Relaxed structures: P63/mmc Cr2AlC(0001) on Pnma Pt3Ge2(100)

15 cells of Cr2AlC(0001) on 2 of Pt3Ge2(100), with [2-750] along [01-1]; the film is strained by +3.1% and −2.6% in the plane and −0.3% along its normal. The learned potential PET-MAD placed the film on the substrate, for up to three pairs of terminations. DFT then relaxed up to 6 Å on each side of the interface, with the rest of the substrate held and the rest of the film rigid, and the same atoms of each slab alone.

The interface (30 Al, 30 C, 60 Cr, 32 Ge and 48 Pt atoms), relaxed in r2SCAN+rVV10:
200
Lattice="6.879 7.5684 0 -6.879 7.5684 0 0 0 38.4" pbc="T T F"
Pt -1.16 1.89 7.623
Pt -3.999 9.457 7.627
Pt -1.16 9.459 7.623
Pt 2.88 9.457 7.627
Ge 0.865 3.503 7.915
Ge -6.018 7.843 7.903
Ge 0.861 7.843 7.903
Ge 0.865 11.072 7.915
Ge -2.585 4.021 8.019
Ge -2.582 7.329 8.024
Ge 4.297 7.329 8.024
Ge -2.585 11.589 8.019
Pt -4.572 5.674 8.292
Pt -0.574 5.672 8.263
Pt 2.307 5.674 8.292
Pt -0.574 13.24 8.263
Pt -0.861 3.375 9.906
Pt 2.561 3.363 9.925
Pt -4.324 7.985 9.921
Pt -0.852 7.973 9.903
Pt 2.555 7.985 9.921
Pt 6.027 7.973 9.903
Pt -0.861 10.944 9.906
Pt 2.561 10.931 9.925
Ge -0.845 5.675 10.847
Ge -0.845 13.243 10.847
Ge -4.311 5.675 10.88
Ge 2.568 5.675 10.88
Ge 0.834 1.892 11.121
Ge -2.568 9.456 11.079
Ge 0.834 9.46 11.121
Ge 4.311 9.456 11.079
Pt -2.567 4.236 12.111
Pt 0.847 4.233 12.129
Pt -6.035 7.118 12.131
Pt -2.567 7.115 12.111
Pt 0.844 7.118 12.131
Pt 4.312 7.115 12.111
Pt -2.566 11.804 12.111
Pt 0.847 11.802 12.129
Pt -2.364 9.418 13.627
Pt 4.514 9.495 13.64
Pt 0.637 1.887 13.671
Pt 0.655 9.461 13.661
Ge 2.576 3.562 14.007
Ge 2.596 7.784 13.991
Ge 2.578 11.182 14.032
Ge -0.842 4.008 14.128
Ge -0.834 7.354 14.136
Ge 6.003 7.354 14.086
Ge -4.316 7.749 14.051
Ge -0.861 11.543 14.098
Pt -2.786 5.702 14.479
Pt 1.113 5.67 14.496
Pt 4.071 5.675 14.452
Pt 1.062 13.241 14.494
Pt -2.579 10.859 15.928
Pt -2.579 3.382 16.033
Pt -6.159 8.007 16.042
Pt 0.984 8.019 16.023
Pt 4.302 8.062 15.981
Pt 0.856 10.897 16.05
Pt 0.867 3.321 16.059
Pt -2.552 8.033 16.078
Ge 4.268 5.667 16.918
Ge 1.035 5.619 17.024
Ge -2.601 5.784 17.034
Ge 0.714 13.192 17.026
Ge -0.901 1.965 17.302
Ge -4.332 9.369 17.277
Ge -0.811 9.395 17.271
Ge 2.618 9.534 17.309
Pt 2.741 4.065 18.233
Pt -1.025 11.67 18.228
Pt -0.94 4.325 18.295
Pt -4.579 7.117 18.3
Pt -0.53 7.14 18.306
Pt 2.726 7.197 18.312
Pt 5.843 7.183 18.312
Pt 2.639 11.866 18.303
Al -2.601 5.539 20.082
Al 0.262 0.463 20.232
Al 1.547 3.126 20.228
Al 1.411 8.032 20.228
Al 4.287 8.014 20.197
Al -2.592 10.745 20.154
Al 0.142 10.699 20.226
Al -1.204 2.992 20.305
Al 0.071 5.549 20.29
Al 2.86 5.545 20.287
Al 2.889 10.546 20.311
Al -1.173 13.119 20.292
Al 1.609 13.116 20.284
Al -3.935 8.104 20.385
Al -1.266 8.099 20.375
Cr 0.17 2.152 22.267
Cr -3.957 4.687 22.342
Cr -1.239 4.688 22.343
Cr 1.512 4.7 22.311
Cr -2.597 7.188 22.329
Cr 2.901 7.211 22.335
Cr 5.66 7.211 22.34
Cr -3.967 9.745 22.302
Cr -1.23 9.745 22.297
Cr 1.513 9.72 22.267
Cr 4.282 9.71 22.26
Cr -2.597 12.274 22.296
Cr 0.172 12.269 22.314
Cr -5.349 7.205 22.354
Cr 0.152 7.204 22.356
C -2.598 3.814 23.379
C 0.146 3.831 23.365
C 2.903 3.85 23.363
C -3.971 6.356 23.403
C -1.225 6.356 23.405
C 1.529 6.362 23.398
C 4.28 6.365 23.384
C -5.34 8.889 23.371
C -2.598 8.886 23.368
C 0.144 8.89 23.371
C 2.898 8.882 23.357
C 5.664 8.882 23.358
C -1.219 11.418 23.363
C 1.537 11.399 23.365
C 0.155 13.93 23.399
Cr -1.221 2.968 24.427
Cr 1.527 2.99 24.427
Cr 2.907 5.509 24.445
Cr 1.527 8.047 24.45
Cr 4.28 8.044 24.443
Cr 2.904 10.536 24.427
Cr -2.597 10.568 24.431
Cr 0.156 10.558 24.427
Cr -1.224 13.077 24.446
Cr 0.157 0.479 24.45
Cr -2.598 5.502 24.462
Cr 0.154 5.503 24.457
Cr -3.967 8.044 24.45
Cr -1.229 8.045 24.45
Cr 1.53 13.071 24.457
Al 0.153 2.119 26.517
Al -3.974 4.642 26.517
Al -1.222 4.642 26.517
Al 1.529 4.642 26.517
Al -5.35 7.165 26.517
Al -2.598 7.165 26.517
Al 0.153 7.165 26.517
Al 2.905 7.165 26.517
Al 5.657 7.165 26.517
Al -3.974 9.688 26.517
Al -1.222 9.688 26.517
Al 1.529 9.688 26.517
Al 4.281 9.688 26.517
Al -2.598 12.211 26.517
Al 0.153 12.211 26.517
Cr 0.155 0.455 28.618
Cr -1.221 2.978 28.618
Cr 1.531 2.978 28.618
Cr -2.596 5.501 28.618
Cr 0.155 5.501 28.618
Cr 2.907 5.501 28.618
Cr -3.972 8.024 28.618
Cr -1.221 8.024 28.618
Cr 1.531 8.024 28.618
Cr 4.283 8.024 28.618
Cr -2.596 10.547 28.618
Cr 0.155 10.547 28.618
Cr 2.907 10.547 28.618
Cr -1.221 13.069 28.618
Cr 1.531 13.069 28.618
C -2.599 3.829 29.71
C 0.153 3.829 29.71
C 2.905 3.829 29.71
C -3.974 6.352 29.71
C -1.223 6.352 29.71
C 1.529 6.352 29.71
C 4.28 6.352 29.71
C -5.35 8.875 29.71
C -2.599 8.875 29.71
C 0.153 8.875 29.71
C 2.905 8.875 29.71
C 5.656 8.875 29.71
C -1.223 11.398 29.71
C 1.529 11.398 29.71
C 0.153 13.92 29.71
Cr 0.153 2.16 30.718
Cr -3.974 4.683 30.718
Cr -1.223 4.683 30.718
Cr 1.529 4.683 30.718
Cr -5.35 7.206 30.718
Cr -2.598 7.206 30.718
Cr 0.153 7.206 30.718
Cr 2.905 7.206 30.718
Cr 5.656 7.206 30.718
Cr -3.974 9.729 30.718
Cr -1.223 9.729 30.718
Cr 1.529 9.729 30.718
Cr 4.281 9.729 30.718
Cr -2.598 12.252 30.718
Cr 0.153 12.252 30.718

The strained slab of P63/mmc Cr2AlC(0001) alone (30 Al, 30 C and 60 Cr atoms), relaxed in r2SCAN+rVV10:
120
Lattice="6.879 7.5684 0 -6.879 7.5684 0 0 0 24" pbc="T T F"
Al 0.154 0.488 6.817
Al -1.222 3.01 6.817
Al 1.53 3.011 6.817
Al -2.598 5.533 6.817
Al 0.154 5.533 6.817
Al 2.906 5.533 6.817
Al -3.973 8.056 6.817
Al -1.222 8.056 6.817
Al 1.53 8.056 6.817
Al 4.282 8.056 6.816
Al -2.597 10.579 6.817
Al 0.154 10.579 6.817
Al 2.906 10.579 6.817
Al -1.222 13.102 6.817
Al 1.53 13.102 6.817
Cr 0.154 2.164 8.899
Cr -3.973 4.687 8.899
Cr -1.222 4.687 8.899
Cr 1.53 4.687 8.899
Cr -5.349 7.21 8.899
Cr -2.597 7.21 8.899
Cr 0.154 7.21 8.899
Cr 2.906 7.21 8.899
Cr 5.657 7.21 8.899
Cr -3.973 9.733 8.899
Cr -1.222 9.733 8.899
Cr 1.53 9.733 8.899
Cr 4.282 9.733 8.899
Cr -2.597 12.255 8.899
Cr 0.154 12.255 8.899
C -2.597 3.838 9.964
C 0.154 3.838 9.964
C 2.906 3.838 9.964
C -3.973 6.361 9.964
C -1.222 6.361 9.964
C 1.53 6.361 9.964
C 4.282 6.361 9.964
C -5.349 8.883 9.964
C -2.597 8.883 9.964
C 0.154 8.883 9.964
C 2.906 8.883 9.964
C 5.657 8.883 9.964
C -1.222 11.406 9.964
C 1.53 11.406 9.964
C 0.154 13.929 9.964
Cr 0.154 0.469 11.03
Cr -1.222 2.992 11.03
Cr 1.53 2.992 11.03
Cr -2.597 5.515 11.03
Cr 0.154 5.515 11.03
Cr 2.906 5.515 11.03
Cr -3.973 8.038 11.03
Cr -1.222 8.038 11.03
Cr 1.53 8.038 11.03
Cr 4.282 8.038 11.03
Cr -2.597 10.56 11.03
Cr 0.154 10.56 11.03
Cr 2.906 10.56 11.03
Cr -1.222 13.083 11.03
Cr 1.53 13.083 11.03
Al 0.154 2.12 13.101
Al -3.974 4.643 13.101
Al -1.222 4.643 13.101
Al 1.53 4.643 13.101
Al -5.349 7.166 13.101
Al -2.598 7.166 13.101
Al 0.154 7.166 13.101
Al 2.905 7.166 13.101
Al 5.657 7.166 13.101
Al -3.974 9.689 13.101
Al -1.222 9.689 13.101
Al 1.53 9.689 13.101
Al 4.281 9.689 13.101
Al -2.598 12.211 13.101
Al 0.154 12.211 13.101
Cr 0.156 0.456 15.202
Cr -1.22 2.979 15.202
Cr 1.531 2.979 15.202
Cr -2.596 5.502 15.202
Cr 0.156 5.502 15.202
Cr 2.907 5.502 15.202
Cr -3.972 8.024 15.202
Cr -1.22 8.024 15.202
Cr 1.531 8.024 15.202
Cr 4.283 8.024 15.202
Cr -2.596 10.547 15.202
Cr 0.156 10.547 15.202
Cr 2.907 10.547 15.202
Cr -1.22 13.07 15.202
Cr 1.531 13.07 15.202
C -2.598 3.83 16.294
C 0.153 3.83 16.294
C 2.905 3.83 16.294
C -3.974 6.353 16.294
C -1.222 6.353 16.294
C 1.529 6.353 16.294
C 4.281 6.353 16.294
C -5.35 8.876 16.294
C -2.598 8.876 16.294
C 0.153 8.876 16.294
C 2.905 8.876 16.294
C 5.657 8.876 16.294
C -1.222 11.398 16.294
C 1.529 11.398 16.294
C 0.153 13.921 16.294
Cr 0.154 2.161 17.303
Cr -3.974 4.684 17.303
Cr -1.222 4.684 17.303
Cr 1.529 4.684 17.303
Cr -5.349 7.207 17.303
Cr -2.598 7.207 17.303
Cr 0.154 7.207 17.303
Cr 2.905 7.207 17.303
Cr 5.657 7.207 17.303
Cr -3.974 9.729 17.303
Cr -1.222 9.729 17.303
Cr 1.53 9.729 17.303
Cr 4.281 9.729 17.303
Cr -2.598 12.252 17.303
Cr 0.154 12.252 17.303

The interface (30 Al, 30 C, 60 Cr, 32 Ge and 48 Pt atoms), relaxed in r2SCAN+rVV10:
200
Lattice="6.879 7.5684 0 -6.879 7.5684 0 0 0 38.4" pbc="T T F"
Pt -2.594 3.316 7.699
Pt -2.597 8.036 7.705
Pt 4.282 8.036 7.705
Pt -2.594 10.885 7.699
Pt 0.875 3.321 7.759
Pt -5.999 8.034 7.762
Pt 0.88 8.034 7.762
Pt 0.875 10.889 7.759
Ge -2.588 5.676 8.342
Ge 4.291 5.676 8.342
Ge 0.859 5.676 8.438
Ge 0.859 13.244 8.438
Ge -0.873 1.891 8.673
Ge -4.28 9.464 8.718
Ge -0.873 9.459 8.673
Ge 2.599 9.464 8.718
Pt -0.902 4.281 9.782
Pt 2.614 4.285 9.804
Pt -4.274 7.067 9.805
Pt -0.9 7.068 9.779
Pt 2.605 7.067 9.805
Pt 5.979 7.068 9.779
Pt -0.902 11.85 9.782
Pt 2.614 11.854 9.804
Pt -1.01 1.892 11.21
Pt -4.133 9.463 11.24
Pt -1.01 9.461 11.21
Pt 2.746 9.463 11.24
Ge 0.864 3.623 11.667
Ge -2.579 3.95 11.747
Ge -2.579 7.405 11.739
Ge 4.3 7.405 11.739
Ge -6.016 7.734 11.665
Ge 0.863 7.734 11.665
Ge 0.864 11.192 11.667
Ge -2.579 11.518 11.747
Pt -0.666 5.679 12.146
Pt -0.666 13.247 12.146
Pt -4.472 5.679 12.181
Pt 2.407 5.679 12.181
Pt -0.916 3.324 13.599
Pt 2.569 3.328 13.6
Pt -4.303 8.046 13.624
Pt -0.798 8.012 13.649
Pt 5.974 8.008 13.648
Pt -0.78 10.888 13.601
Pt 2.566 10.879 13.636
Pt 2.57 8.002 13.716
Ge -4.315 5.746 14.704
Ge -0.901 5.707 14.679
Ge 2.566 5.666 14.717
Ge -0.777 13.277 14.68
Ge 0.813 1.904 14.78
Ge -2.531 9.478 14.759
Ge 0.876 9.418 14.934
Ge 4.286 9.426 14.904
Pt 0.791 4.147 15.729
Pt -2.506 11.737 15.702
Pt -2.621 4.2 15.766
Pt 0.905 11.747 15.79
Pt -5.989 7.32 15.905
Pt -2.605 7.315 15.887
Pt 0.832 7.146 16.003
Pt 4.331 7.151 15.994
Ge 2.588 3.393 17.547
Pt 0.726 9.511 17.729
Pt 4.439 9.52 17.714
Pt 0.473 2.02 17.768
Ge -1.037 4.089 17.754
Pt -2.183 9.588 17.761
Ge 2.582 11.122 17.804
Ge -0.682 11.654 17.765
Ge -0.865 7.376 17.914
Ge 6.021 7.383 17.91
Ge 2.589 7.521 17.896
Pt -2.913 5.718 18.041
Ge -4.294 7.991 17.968
Pt 1.195 13.284 18.042
Pt 1.105 5.386 18.08
Pt 4.061 5.383 18.075
Cr -2.884 3.829 19.987
Cr 2.572 8.852 19.996
Cr 1.15 11.396 19.987
Cr 1.209 1.334 20.134
Cr -0.129 3.868 20.083
Cr 2.574 3.961 20.092
Cr -4.304 6.418 20.13
Cr -2.942 8.905 20.134
Cr -0.241 8.882 20.067
Cr 5.383 8.883 20.063
Cr -1.605 11.431 20.084
Cr -0.201 13.97 20.146
Cr -1.534 6.405 20.152
Cr 1.208 6.426 20.242
Cr 3.932 6.43 20.237
C 1.186 9.74 21.04
C 3.957 9.739 21.037
C 2.572 12.252 21.043
C -0.173 2.197 21.127
C -1.536 4.695 21.111
C -4.307 9.789 21.1
C -1.562 9.765 21.132
C -0.199 12.263 21.111
C 1.204 4.718 21.2
C 3.941 4.719 21.198
C -5.698 7.243 21.16
C -2.915 7.245 21.164
C -0.181 7.27 21.198
C 2.571 7.292 21.229
C 5.324 7.269 21.191
Cr 2.573 10.614 22.102
Cr -0.172 0.524 22.229
Cr -1.572 3.033 22.16
Cr 1.204 3.03 22.208
Cr -2.945 5.515 22.178
Cr -0.196 5.55 22.234
Cr -4.307 8.066 22.222
Cr -1.564 8.094 22.234
Cr 1.189 8.169 22.225
Cr 3.956 8.169 22.223
Cr -2.939 10.6 22.21
Cr -0.162 10.602 22.162
Cr -1.54 13.12 22.231
Cr 1.209 13.084 22.177
Cr 2.571 5.583 22.278
Al 1.2 1.391 24.3
Al -2.938 3.9 24.272
Al -0.187 3.906 24.284
Al 2.571 3.906 24.297
Al -4.308 6.415 24.279
Al -1.573 6.425 24.291
Al 1.183 6.457 24.305
Al 3.96 6.457 24.304
Al -2.938 8.961 24.3
Al -0.184 8.978 24.298
Al 2.572 8.991 24.289
Al 5.327 8.977 24.296
Al -1.55 11.477 24.284
Al 1.203 11.469 24.272
Al -0.163 13.995 24.29
Cr -0.18 0.52 26.364
Cr -1.556 3.043 26.364
Cr 1.196 3.043 26.364
Cr -2.932 5.566 26.364
Cr -0.18 5.566 26.364
Cr 2.572 5.566 26.364
Cr -4.307 8.088 26.364
Cr -1.556 8.088 26.364
Cr 1.196 8.088 26.364
Cr 3.947 8.088 26.364
Cr -2.932 10.611 26.364
Cr -0.18 10.611 26.364
Cr 2.572 10.611 26.364
Cr -1.556 13.134 26.364
Cr 1.196 13.134 26.364
C -0.182 2.19 27.442
C -1.558 4.713 27.442
C 1.194 4.713 27.442
C 3.946 4.713 27.442
C -5.685 7.236 27.442
C -2.933 7.236 27.442
C -0.182 7.236 27.442
C 2.57 7.236 27.442
C 5.321 7.236 27.442
C -4.309 9.759 27.442
C -1.558 9.759 27.442
C 1.194 9.759 27.442
C 3.946 9.759 27.442
C -0.182 12.281 27.442
C 2.57 12.281 27.442
Cr 1.195 1.338 28.498
Cr -2.933 3.861 28.498
Cr -0.181 3.861 28.498
Cr 2.571 3.861 28.498
Cr -4.308 6.383 28.498
Cr -1.557 6.383 28.498
Cr 1.195 6.383 28.498
Cr 3.946 6.383 28.498
Cr -2.933 8.906 28.498
Cr -0.181 8.906 28.498
Cr 2.571 8.906 28.498
Cr 5.322 8.906 28.498
Cr -1.557 11.429 28.498
Cr 1.195 11.429 28.498
Cr -0.181 13.952 28.498
Al -0.181 0.499 30.664
Al -1.557 3.021 30.664
Al 1.195 3.021 30.664
Al -2.933 5.544 30.664
Al -0.181 5.544 30.664
Al 2.571 5.544 30.664
Al -4.309 8.067 30.664
Al -1.557 8.067 30.664
Al 1.195 8.067 30.664
Al 3.946 8.067 30.664
Al -2.933 10.59 30.664
Al -0.181 10.59 30.664
Al 2.57 10.59 30.664
Al -1.557 13.113 30.664
Al 1.195 13.113 30.664

The strained slab of P63/mmc Cr2AlC(0001) alone (30 Al, 30 C and 60 Cr atoms), relaxed in r2SCAN+rVV10:
120
Lattice="6.879 7.5684 0 -6.879 7.5684 0 0 0 24" pbc="T T F"
Cr 1.192 1.339 6.76
Cr -2.935 3.862 6.76
Cr -0.184 3.862 6.76
Cr 2.568 3.862 6.76
Cr -4.311 6.385 6.76
Cr -1.559 6.385 6.76
Cr 1.192 6.385 6.76
Cr 3.944 6.385 6.76
Cr -2.935 8.908 6.76
Cr -0.184 8.908 6.76
Cr 2.568 8.908 6.76
Cr 5.319 8.908 6.76
Cr -1.56 11.431 6.76
Cr 1.192 11.431 6.76
Cr -0.184 13.953 6.76
C -0.184 2.19 7.76
C -1.56 4.713 7.76
C 1.192 4.713 7.76
C 3.944 4.713 7.76
C -5.687 7.236 7.76
C -2.935 7.236 7.76
C -0.184 7.236 7.76
C 2.568 7.236 7.76
C 5.319 7.236 7.76
C -4.311 9.759 7.76
C -1.56 9.759 7.76
C 1.192 9.759 7.76
C 3.944 9.759 7.76
C -0.184 12.282 7.76
C 2.568 12.282 7.76
Cr -0.184 0.508 8.845
Cr -1.559 3.031 8.845
Cr 1.192 3.031 8.845
Cr -2.935 5.554 8.845
Cr -0.184 5.554 8.845
Cr 2.568 5.554 8.845
Cr -4.311 8.077 8.845
Cr -1.559 8.077 8.845
Cr 1.192 8.077 8.845
Cr 3.944 8.077 8.845
Cr -2.935 10.6 8.845
Cr -0.184 10.6 8.845
Cr 2.568 10.6 8.845
Cr -1.56 13.123 8.845
Cr 1.192 13.123 8.845
Al 1.192 1.385 10.926
Al -2.935 3.907 10.926
Al -0.184 3.907 10.926
Al 2.568 3.908 10.926
Al -4.311 6.43 10.926
Al -1.56 6.43 10.926
Al 1.192 6.43 10.926
Al 3.944 6.43 10.926
Al -2.935 8.953 10.926
Al -0.184 8.953 10.926
Al 2.568 8.953 10.926
Al 5.319 8.953 10.926
Al -1.56 11.476 10.926
Al 1.192 11.476 10.926
Al -0.184 13.999 10.926
Cr -0.183 0.511 12.999
Cr -1.559 3.034 12.999
Cr 1.192 3.034 12.999
Cr -2.935 5.557 12.999
Cr -0.183 5.557 12.999
Cr 2.568 5.557 12.999
Cr -4.311 8.08 12.999
Cr -1.559 8.08 12.999
Cr 1.192 8.08 12.999
Cr 3.944 8.08 12.999
Cr -2.935 10.603 12.999
Cr -0.183 10.603 12.999
Cr 2.568 10.603 12.999
Cr -1.559 13.126 12.999
Cr 1.193 13.126 12.999
C -0.185 2.182 14.077
C -1.561 4.704 14.077
C 1.191 4.704 14.077
C 3.942 4.704 14.077
C -5.688 7.227 14.077
C -2.937 7.227 14.077
C -0.185 7.227 14.077
C 2.567 7.227 14.077
C 5.318 7.227 14.077
C 1.191 9.75 14.077
C -4.312 9.75 14.077
C -1.561 9.75 14.077
C 3.942 9.75 14.077
C -0.185 12.273 14.077
C 2.567 12.273 14.077
Cr 1.192 1.329 15.133
Cr -2.936 3.852 15.133
Cr -0.184 3.852 15.133
Cr 2.567 3.852 15.133
Cr -4.312 6.375 15.133
Cr -1.56 6.375 15.133
Cr 1.192 6.375 15.133
Cr 3.943 6.375 15.133
Cr -2.936 8.897 15.133
Cr -0.184 8.898 15.133
Cr 2.567 8.898 15.133
Cr 5.319 8.898 15.133
Cr -1.56 11.42 15.133
Cr 1.192 11.42 15.133
Cr -0.184 13.943 15.133
Al -0.184 0.49 17.299
Al -1.56 3.013 17.299
Al 1.191 3.013 17.299
Al -2.936 5.535 17.299
Al -0.184 5.535 17.299
Al 2.567 5.535 17.299
Al -4.312 8.058 17.299
Al -1.56 8.058 17.299
Al 1.191 8.058 17.299
Al 3.943 8.058 17.299
Al -2.936 10.581 17.299
Al -0.184 10.581 17.299
Al 2.567 10.581 17.299
Al -1.56 13.104 17.299
Al 1.191 13.104 17.299

The interface (30 Al, 30 C, 60 Cr, 32 Ge and 48 Pt atoms), relaxed in r2SCAN+rVV10:
200
Lattice="6.879 7.5684 0 -6.879 7.5684 0 0 0 38.4" pbc="T T F"
Pt -1.16 1.89 7.604
Pt -3.999 9.457 7.609
Pt -1.16 9.459 7.604
Pt 2.88 9.457 7.609
Ge 0.865 3.503 7.896
Ge -6.018 7.843 7.884
Ge 0.861 7.843 7.884
Ge 0.865 11.072 7.896
Ge -2.585 4.021 8
Ge -2.582 7.329 8.006
Ge 4.297 7.329 8.006
Ge -2.585 11.589 8
Pt -0.574 5.672 8.244
Pt -0.574 13.24 8.244
Pt -4.572 5.674 8.273
Pt 2.307 5.674 8.273
Pt -0.861 3.375 9.887
Pt 2.561 3.363 9.906
Pt -4.324 7.985 9.902
Pt -0.852 7.973 9.884
Pt 2.555 7.985 9.902
Pt 6.027 7.973 9.884
Pt -0.861 10.944 9.887
Pt 2.561 10.931 9.906
Ge -0.845 5.675 10.828
Ge -0.845 13.243 10.828
Ge -4.311 5.675 10.861
Ge 2.568 5.675 10.861
Ge 0.834 1.892 11.103
Ge -2.568 9.456 11.06
Ge 0.834 9.46 11.103
Ge 4.311 9.456 11.06
Pt -2.567 4.236 12.092
Pt 0.847 4.233 12.11
Pt -6.035 7.118 12.113
Pt -2.567 7.115 12.092
Pt 0.844 7.118 12.113
Pt 4.312 7.115 12.092
Pt -2.566 11.804 12.092
Pt 0.847 11.802 12.11
Pt 0.633 1.88 13.62
Pt -2.376 9.449 13.603
Pt 0.646 9.467 13.624
Pt 4.489 9.466 13.605
Ge 2.571 3.569 14.009
Ge -4.309 7.761 14.047
Ge 2.57 7.785 14.034
Ge -0.854 3.973 14.094
Ge -0.868 7.375 14.096
Ge 6.011 7.375 14.096
Ge 2.571 11.154 14.062
Ge -0.881 11.539 14.1
Pt -2.776 5.674 14.44
Pt 4.075 5.675 14.435
Pt 1.068 5.678 14.454
Pt 1.036 13.243 14.461
Pt -2.626 10.861 15.948
Pt -2.547 3.287 15.979
Pt 0.882 3.302 15.956
Pt 0.835 8.044 15.974
Pt 4.302 8.049 15.956
Pt -6.03 8.061 16.004
Pt -2.587 8.062 15.985
Pt 0.812 10.862 16
Ge -2.533 5.656 16.922
Ge 4.203 5.68 16.919
Ge 0.911 5.689 16.951
Ge 0.798 13.229 16.954
Ge -0.844 1.875 17.431
Ge -0.891 9.446 17.425
Ge 2.57 9.492 17.383
Ge -4.315 9.433 17.517
Pt -4.296 7.025 18.048
Pt -0.811 4.243 18.106
Pt 2.568 4.225 18.103
Pt -0.867 7.065 18.115
Pt 5.96 7.055 18.106
Pt 2.584 7.175 18.11
Pt -0.959 11.82 18.102
Pt 2.583 11.853 18.054
Cr 1.088 13.285 20.03
Cr -2.954 5.713 20.065
Cr -0.284 0.672 20.225
Cr -1.611 3.141 20.222
Cr 1.096 3.223 20.176
Cr -0.273 5.676 20.241
Cr 2.509 5.675 20.248
Cr 1.098 8.14 20.198
Cr 3.914 8.149 20.207
Cr -1.589 8.227 20.23
Cr -4.37 8.27 20.184
Cr -0.266 10.697 20.223
Cr 2.507 10.676 20.198
Cr -2.96 10.787 20.184
Cr -1.601 13.249 20.226
C -4.375 6.528 21.112
C 1.132 11.581 21.145
C 1.128 1.526 21.182
C -3.004 4.013 21.164
C 2.506 4.002 21.238
C -1.63 6.541 21.239
C 2.505 9.011 21.197
C -2.997 9.092 21.192
C -0.239 14.111 21.221
C -0.261 4.004 21.274
C 1.124 6.511 21.25
C 3.888 6.515 21.254
C -0.248 9.046 21.267
C 5.258 9.056 21.27
C -1.607 11.574 21.271
Cr -4.38 4.874 22.206
Cr -5.727 7.374 22.243
Cr -0.238 2.335 22.316
Cr 1.123 4.848 22.315
Cr -1.664 4.864 22.285
Cr 3.891 4.85 22.314
Cr -3.024 7.378 22.254
Cr -0.246 7.381 22.324
Cr 2.504 7.38 22.305
Cr 5.26 7.381 22.32
Cr -4.376 9.911 22.278
Cr -1.627 9.901 22.319
Cr 1.146 9.885 22.28
Cr 3.862 9.889 22.287
Cr -0.204 12.435 22.272
Al -0.233 0.675 24.375
Al -1.628 3.206 24.377
Al 1.134 3.202 24.383
Al -3.015 5.735 24.359
Al -0.258 5.721 24.379
Al 2.505 5.735 24.386
Al -1.637 8.244 24.376
Al -4.377 8.252 24.369
Al 1.131 8.263 24.38
Al 3.879 8.26 24.379
Al -3.005 10.77 24.383
Al -0.241 10.777 24.374
Al 2.503 10.797 24.365
Al -1.611 13.289 24.377
Al 1.141 13.306 24.356
Cr -0.248 2.335 26.447
Cr -4.375 4.858 26.447
Cr -1.623 4.858 26.447
Cr 1.128 4.858 26.447
Cr 3.88 4.858 26.447
Cr -5.751 7.381 26.447
Cr -2.999 7.381 26.447
Cr -0.248 7.381 26.447
Cr 2.504 7.381 26.447
Cr 5.255 7.381 26.447
Cr -4.375 9.904 26.447
Cr -1.623 9.904 26.447
Cr 1.128 9.904 26.447
Cr 3.88 9.904 26.447
Cr -0.248 12.426 26.447
C 1.126 1.482 27.526
C -3.001 4.005 27.526
C -0.25 4.005 27.526
C 2.502 4.005 27.526
C -4.377 6.528 27.526
C -1.625 6.528 27.526
C 1.126 6.528 27.526
C 3.878 6.528 27.526
C -3.001 9.051 27.526
C -0.25 9.051 27.526
C 2.502 9.051 27.526
C 5.254 9.051 27.526
C -1.625 11.574 27.526
C 1.126 11.574 27.526
C -0.25 14.096 27.526
Cr -0.249 0.63 28.581
Cr -1.625 3.153 28.581
Cr 1.127 3.153 28.581
Cr -3 5.676 28.581
Cr -0.249 5.676 28.581
Cr 2.503 5.676 28.581
Cr -4.376 8.198 28.581
Cr -1.625 8.198 28.581
Cr 1.127 8.198 28.581
Cr 3.879 8.198 28.581
Cr -3 10.721 28.581
Cr -0.249 10.721 28.581
Cr 2.503 10.721 28.581
Cr -1.624 13.244 28.581
Cr 1.127 13.244 28.581
Al -0.249 2.314 30.747
Al -4.376 4.836 30.747
Al -1.625 4.836 30.747
Al 1.127 4.836 30.747
Al 3.879 4.836 30.747
Al -5.752 7.359 30.747
Al -3 7.359 30.747
Al -0.249 7.359 30.747
Al 2.503 7.359 30.747
Al 5.254 7.359 30.747
Al -4.376 9.882 30.747
Al -1.625 9.882 30.747
Al 1.127 9.882 30.747
Al 3.879 9.882 30.747
Al -0.249 12.405 30.747
